Relaxed structures from a DFT study of the reaction Hf* + WF6(g) → [1 W in Hf's place, with 2 F adsorbed]* + HfF4(g) at a top Hf atom (originally bonded to 5 O) on bare amorphous HfO2

They can include metastable forms and reference structures, such as a clean host or a free molecule. Learned potentials proposed many of the starting structures, and made any amorphous part.

A slab (F2H6Hf27O59W), relaxed in r2SCAN+rVV10 with the first 49 atoms held:
95
Lattice="11.0452 0 0 -0.3012 10.8186 0 0 0 30" pbc="T T F"
H 3.936 6.808 6
O 4.147 7.473 6.655
H 0.503 1.544 7.021
H 2.618 3.776 7.005
O 1.034 0.885 7.479
O 1.971 3.436 7.627
H 6.892 8.544 7.691
O 1.544 9.102 7.87
O 9.528 8.735 8.066
Hf 3.057 7.979 8.209
H 4.377 10.627 8.22
O 2.018 6.307 8.3
O 4.565 9.685 8.312
O 6.901 8.257 8.61
Hf -0.088 9.996 8.559
O 10.165 4.413 8.75
Hf 2.333 1.742 8.914
O 4.261 1.958 8.916
Hf 1.026 4.792 8.981
H 6.879 6.044 8.958
O 9.872 0.572 9.287
O 6.962 5.309 9.578
O 7.571 2.533 9.751
Hf 8.725 8.243 9.782
O 1.72 0.124 9.932
Hf 5.617 9.168 10.042
O 1.548 3.061 10.13
Hf 8.717 4.309 10.109
O 3.958 7.954 10.117
Hf 5.618 2.347 10.356
O 9.403 6.454 10.389
O 10.53 9.066 10.431
O 5.564 0.263 10.567
Hf 8.797 1.012 10.78
O 7.66 9.826 10.836
O 0.983 5.385 10.872
O 5.046 4.194 10.951
O 6.887 7.56 10.973
O 9.74 2.813 11.216
Hf 6.206 5.764 11.69
O 1.466 8.172 11.661
Hf 0.733 10.249 11.7
Hf -0.152 6.857 11.828
Hf 0.517 3.438 11.92
O 7.726 4.499 11.956
O 4.279 2.079 12.061
O 6.846 1.814 12.203
Hf 3.387 7.977 12.179
O 5.192 9.052 12.168
O 9.962 0.177 12.259
O 1.059 1.448 12.391
O 4.17 6.132 12.382
O 10.354 5.042 12.624
O 2.851 10.142 12.603
Hf 5.197 0.321 12.652
O 9.382 8.145 12.729
Hf 4.003 3.979 12.76
Hf 7.372 8.695 12.76
O 2.029 4.097 13.124
O 6.794 6.855 13.43
Hf 7.51 3.15 13.626
O 5.79 4.36 13.691
O 0.484 9.888 13.7
O 6.606 10.418 13.656
O 0.319 6.949 13.891
Hf 10.728 0.993 13.979
O 10.933 3.053 14.04
O 8.755 1.62 14.351
O 3.291 8.208 14.36
O 4.315 0.639 14.47
O 8.463 4.728 14.642
Hf 10.47 5.235 14.654
Hf 10.223 8.497 14.695
Hf 2.329 10.222 14.696
O 3.696 3.423 14.767
O 8.06 8.691 14.832
Hf 1.75 3.171 14.972
O 1.558 1.144 15.181
O 6.337 2.36 15.219
Hf 7.533 6.508 15.288
Hf 7.755 10.739 15.265
O 9.752 10.45 15.424
O 9.531 6.801 15.708
F 0.999 8.873 15.843
Hf 5.253 3.953 15.925
O 0.837 4.579 15.914
O 3.954 5.999 15.882
O 5.776 7.92 15.925
W 4.046 7.756 16.029
Hf 5.107 0.844 16.313
O 3.611 9.858 16.339
O 6.544 5.343 16.482
O 6.833 0.066 16.76
O 4.629 2.534 17.187
F 3.486 7.73 17.794

A slab (F2H6Hf27O59W), relaxed in r2SCAN+rVV10 with the first 49 atoms held:
95
Lattice="11.0452 0 0 -0.3012 10.8186 0 0 0 30" pbc="T T F"
H 3.936 6.808 6
O 4.147 7.473 6.655
H 0.503 1.544 7.021
H 2.618 3.776 7.005
O 1.034 0.885 7.479
O 1.971 3.436 7.627
H 6.892 8.544 7.691
O 1.544 9.102 7.87
O 9.528 8.735 8.066
Hf 3.057 7.979 8.209
H 4.377 10.627 8.22
O 2.018 6.307 8.3
O 4.565 9.685 8.312
O 6.901 8.257 8.61
Hf -0.088 9.996 8.559
O 10.165 4.413 8.75
Hf 2.333 1.742 8.914
O 4.261 1.958 8.916
Hf 1.026 4.792 8.981
H 6.879 6.044 8.958
O 9.872 0.572 9.287
O 6.962 5.309 9.578
O 7.571 2.533 9.751
Hf 8.725 8.243 9.782
O 1.72 0.124 9.932
Hf 5.617 9.168 10.042
O 1.548 3.061 10.13
Hf 8.717 4.309 10.109
O 3.958 7.954 10.117
Hf 5.618 2.347 10.356
O 9.403 6.454 10.389
O 10.53 9.066 10.431
O 5.564 0.263 10.567
Hf 8.797 1.012 10.78
O 7.66 9.826 10.836
O 0.983 5.385 10.872
O 5.046 4.194 10.951
O 6.887 7.56 10.973
O 9.74 2.813 11.216
Hf 6.206 5.764 11.69
O 1.466 8.172 11.661
Hf 0.733 10.249 11.7
Hf -0.152 6.857 11.828
Hf 0.517 3.438 11.92
O 7.726 4.499 11.956
O 4.279 2.079 12.061
O 6.846 1.814 12.203
Hf 3.387 7.977 12.179
O 5.192 9.052 12.168
O 9.927 0.159 12.266
O 4.156 6.139 12.35
O 0.964 1.489 12.359
Hf 5.128 0.298 12.643
O 10.333 5.075 12.642
O 2.843 10.16 12.55
Hf 7.353 8.712 12.749
Hf 3.974 3.956 12.778
O 9.395 8.05 12.813
O 2.016 4.098 13.157
O 6.735 6.883 13.42
Hf 7.472 3.107 13.606
O 5.772 4.377 13.641
O 6.647 10.435 13.574
O 0.434 9.864 13.704
Hf 10.702 1.004 13.988
O 0.525 6.906 14.02
O 10.95 3.107 14.279
O 2.918 8.084 14.309
O 8.748 1.645 14.354
O 4.444 0.362 14.517
Hf 10.421 5.163 14.608
O 3.761 3.011 14.697
O 8.424 4.701 14.67
Hf 10.155 8.562 14.73
O 7.929 8.659 14.895
Hf 2.331 10.2 14.866
O 1.509 1.105 15.015
O 6.368 2.408 15.179
Hf 1.846 3.082 15.185
O 3.697 5.527 15.189
Hf 7.564 6.478 15.199
W 2.284 6.595 15.343
Hf 7.622 10.795 15.259
O 9.636 10.447 15.402
O 9.561 6.778 15.643
O 1.111 5.063 15.676
Hf 5.235 4.018 15.821
F 0.802 8.858 15.91
Hf 4.935 0.972 16.404
O 6.319 5.634 16.368
O 3.093 10.568 16.645
O 6.635 0.025 16.701
O 2.416 7.155 16.923
F 1.92 2.968 17.085
O 4.792 2.776 17.234

A slab (F2H6Hf27O59W), relaxed in r2SCAN+rVV10 with the first 49 atoms held:
95
Lattice="11.0452 0 0 -0.3012 10.8186 0 0 0 30" pbc="T T F"
H 3.936 6.808 6
O 4.147 7.473 6.655
H 0.503 1.544 7.021
H 2.618 3.776 7.005
O 1.034 0.885 7.479
O 1.971 3.436 7.627
H 6.892 8.544 7.691
O 1.544 9.102 7.87
O 9.528 8.735 8.066
Hf 3.057 7.979 8.209
H 4.377 10.627 8.22
O 2.018 6.307 8.3
O 4.565 9.685 8.312
O 6.901 8.257 8.61
Hf -0.088 9.996 8.559
O 10.165 4.413 8.75
Hf 2.333 1.742 8.914
O 4.261 1.958 8.916
Hf 1.026 4.792 8.981
H 6.879 6.044 8.958
O 9.872 0.572 9.287
O 6.962 5.309 9.578
O 7.571 2.533 9.751
Hf 8.725 8.243 9.782
O 1.72 0.124 9.932
Hf 5.617 9.168 10.042
O 1.548 3.061 10.13
Hf 8.717 4.309 10.109
O 3.958 7.954 10.117
Hf 5.618 2.347 10.356
O 9.403 6.454 10.389
O 10.53 9.066 10.431
O 5.564 0.263 10.567
Hf 8.797 1.012 10.78
O 7.66 9.826 10.836
O 0.983 5.385 10.872
O 5.046 4.194 10.951
O 6.887 7.56 10.973
O 9.74 2.813 11.216
Hf 6.206 5.764 11.69
O 1.466 8.172 11.661
Hf 0.733 10.249 11.7
Hf -0.152 6.857 11.828
Hf 0.517 3.438 11.92
O 7.726 4.499 11.956
O 4.279 2.079 12.061
O 6.846 1.814 12.203
Hf 3.387 7.977 12.179
O 5.192 9.052 12.168
O 9.97 0.164 12.275
O 4.154 6.14 12.328
O 0.98 1.494 12.388
Hf 5.177 0.31 12.629
O 10.302 5.021 12.601
O 2.867 10.168 12.573
Hf 7.35 8.707 12.746
Hf 3.958 3.97 12.764
O 9.356 8.102 12.77
O 1.997 4.105 13.165
O 6.731 6.883 13.42
Hf 7.477 3.121 13.613
O 5.764 4.388 13.63
O 6.663 10.439 13.587
O 0.367 6.924 13.835
O 0.501 9.868 13.768
Hf 10.743 1.015 14.02
O 2.986 8.087 14.345
O 8.766 1.639 14.354
O -0.079 3.143 14.368
O 4.477 0.472 14.495
O 8.434 4.712 14.645
Hf 10.436 5.193 14.563
O 3.749 3.074 14.692
Hf 10.167 8.52 14.697
Hf 2.41 10.285 14.797
O 7.939 8.653 14.904
O 1.568 1.173 15.033
F 3.689 5.56 15.132
O 6.372 2.472 15.204
Hf 1.852 3.172 15.211
Hf 7.563 6.479 15.193
Hf 7.676 10.77 15.262
O 9.693 10.429 15.412
O 9.551 6.761 15.634
W 2.082 6.993 15.623
O 1.18 5.299 15.672
Hf 5.212 4.061 15.81
O 0.853 8.301 15.959
Hf 4.985 1.008 16.399
O 6.311 5.651 16.367
O 3.161 10.554 16.596
O 6.693 0.075 16.699
F 1.824 3.131 17.115
O 2.934 7.099 17.073
O 4.751 2.8 17.215

A slab (F2H6Hf27O59W), relaxed in r2SCAN+rVV10 with the first 49 atoms held:
95
Lattice="11.0452 0 0 -0.3012 10.8186 0 0 0 30" pbc="T T F"
H 3.936 6.808 6
O 4.147 7.473 6.655
H 0.503 1.544 7.021
H 2.618 3.776 7.005
O 1.034 0.885 7.479
O 1.971 3.436 7.627
H 6.892 8.544 7.691
O 1.544 9.102 7.87
O 9.528 8.735 8.066
Hf 3.057 7.979 8.209
H 4.377 10.627 8.22
O 2.018 6.307 8.3
O 4.565 9.685 8.312
O 6.901 8.257 8.61
Hf -0.088 9.996 8.559
O 10.165 4.413 8.75
Hf 2.333 1.742 8.914
O 4.261 1.958 8.916
Hf 1.026 4.792 8.981
H 6.879 6.044 8.958
O 9.872 0.572 9.287
O 6.962 5.309 9.578
O 7.571 2.533 9.751
Hf 8.725 8.243 9.782
O 1.72 0.124 9.932
Hf 5.617 9.168 10.042
O 1.548 3.061 10.13
Hf 8.717 4.309 10.109
O 3.958 7.954 10.117
Hf 5.618 2.347 10.356
O 9.403 6.454 10.389
O 10.53 9.066 10.431
O 5.564 0.263 10.567
Hf 8.797 1.012 10.78
O 7.66 9.826 10.836
O 0.983 5.385 10.872
O 5.046 4.194 10.951
O 6.887 7.56 10.973
O 9.74 2.813 11.216
Hf 6.206 5.764 11.69
O 1.466 8.172 11.661
Hf 0.733 10.249 11.7
Hf -0.152 6.857 11.828
Hf 0.517 3.438 11.92
O 7.726 4.499 11.956
O 4.279 2.079 12.061
O 6.846 1.814 12.203
Hf 3.387 7.977 12.179
O 5.192 9.052 12.168
O 9.961 0.182 12.251
O 1.047 1.46 12.376
O 4.182 6.151 12.428
O 10.361 5.049 12.625
O 2.815 10.157 12.612
Hf 5.205 0.31 12.66
O 9.389 8.158 12.732
Hf 4.019 3.94 12.783
Hf 7.385 8.687 12.755
O 2.052 4.124 13.141
O 6.84 6.83 13.408
Hf 7.526 3.153 13.617
O 6.659 10.427 13.603
O 5.793 4.361 13.702
O 0.466 9.902 13.7
O 0.317 6.967 13.896
Hf 10.708 1.013 13.971
O 10.946 3.069 14.037
O 8.752 1.634 14.356
O 3.241 8.253 14.394
O 4.412 0.346 14.539
O 8.481 4.715 14.636
O 3.751 3.12 14.713
Hf 10.479 5.24 14.658
Hf 10.198 8.507 14.699
Hf 2.244 10.236 14.726
O 8.043 8.693 14.839
Hf 1.778 3.184 14.963
O 1.518 1.163 15.132
O 6.34 2.312 15.178
Hf 7.538 6.507 15.294
Hf 7.714 10.747 15.262
O 9.717 10.463 15.411
O 9.533 6.81 15.708
O 3.849 5.557 15.768
W 4.044 7.341 15.825
O 5.776 7.724 15.828
Hf 5.27 3.99 15.895
O 0.862 4.602 15.902
F 0.971 8.941 15.856
Hf 5.126 1.01 16.326
O 6.607 5.284 16.495
O 6.746 0.026 16.745
F 3.125 10.641 16.686
O 4.746 2.678 17.262
O 3.392 7.923 17.281

A slab (F2H6Hf27O59W), relaxed in r2SCAN+rVV10 with the first 49 atoms held:
95
Lattice="11.0452 0 0 -0.3012 10.8186 0 0 0 30" pbc="T T F"
H 3.936 6.808 6
O 4.147 7.473 6.655
H 0.503 1.544 7.021
H 2.618 3.776 7.005
O 1.034 0.885 7.479
O 1.971 3.436 7.627
H 6.892 8.544 7.691
O 1.544 9.102 7.87
O 9.528 8.735 8.066
Hf 3.057 7.979 8.209
H 4.377 10.627 8.22
O 2.018 6.307 8.3
O 4.565 9.685 8.312
O 6.901 8.257 8.61
Hf -0.088 9.996 8.559
O 10.165 4.413 8.75
Hf 2.333 1.742 8.914
O 4.261 1.958 8.916
Hf 1.026 4.792 8.981
H 6.879 6.044 8.958
O 9.872 0.572 9.287
O 6.962 5.309 9.578
O 7.571 2.533 9.751
Hf 8.725 8.243 9.782
O 1.72 0.124 9.932
Hf 5.617 9.168 10.042
O 1.548 3.061 10.13
Hf 8.717 4.309 10.109
O 3.958 7.954 10.117
Hf 5.618 2.347 10.356
O 9.403 6.454 10.389
O 10.53 9.066 10.431
O 5.564 0.263 10.567
Hf 8.797 1.012 10.78
O 7.66 9.826 10.836
O 0.983 5.385 10.872
O 5.046 4.194 10.951
O 6.887 7.56 10.973
O 9.74 2.813 11.216
Hf 6.206 5.764 11.69
O 1.466 8.172 11.661
Hf 0.733 10.249 11.7
Hf -0.152 6.857 11.828
Hf 0.517 3.438 11.92
O 7.726 4.499 11.956
O 4.279 2.079 12.061
O 6.846 1.814 12.203
Hf 3.387 7.977 12.179
O 5.192 9.052 12.168
O 9.936 0.172 12.284
O 4.157 6.134 12.301
O 0.964 1.493 12.382
O 10.31 5.022 12.608
O 2.812 10.169 12.599
Hf 5.171 0.306 12.657
Hf 7.385 8.709 12.747
Hf 3.958 3.973 12.767
O 9.396 8.086 12.821
O 2.002 4.074 13.178
O 6.764 6.886 13.414
Hf 7.486 3.135 13.604
O 5.765 4.414 13.623
O 6.681 10.437 13.589
O 0.472 9.901 13.706
O 0.45 6.882 13.857
Hf 10.724 1.019 14.015
O 3.091 8.084 14.286
O 8.738 1.631 14.384
O -0.084 3.117 14.359
O 4.452 0.284 14.539
Hf 10.452 5.181 14.578
O 3.773 2.992 14.705
O 8.437 4.722 14.66
Hf 2.295 10.103 14.745
Hf 10.301 8.512 14.762
O 7.937 8.651 14.938
O 1.567 1.109 15.037
O 3.625 5.59 15.099
O 6.314 2.52 15.156
Hf 1.857 3.114 15.204
Hf 7.616 6.532 15.188
Hf 7.687 10.74 15.272
O 9.714 10.421 15.415
W 2.27 6.783 15.534
O 1.122 5.224 15.723
O 9.612 6.772 15.656
O 1.1 8.522 15.739
Hf 5.162 4.259 15.761
Hf 5.049 1.256 16.251
O 6.32 5.766 16.362
O 6.658 0.215 16.663
F 3.126 10.73 16.676
F 1.897 3.037 17.107
O 2.796 7.085 17.106
O 4.796 2.974 17.186
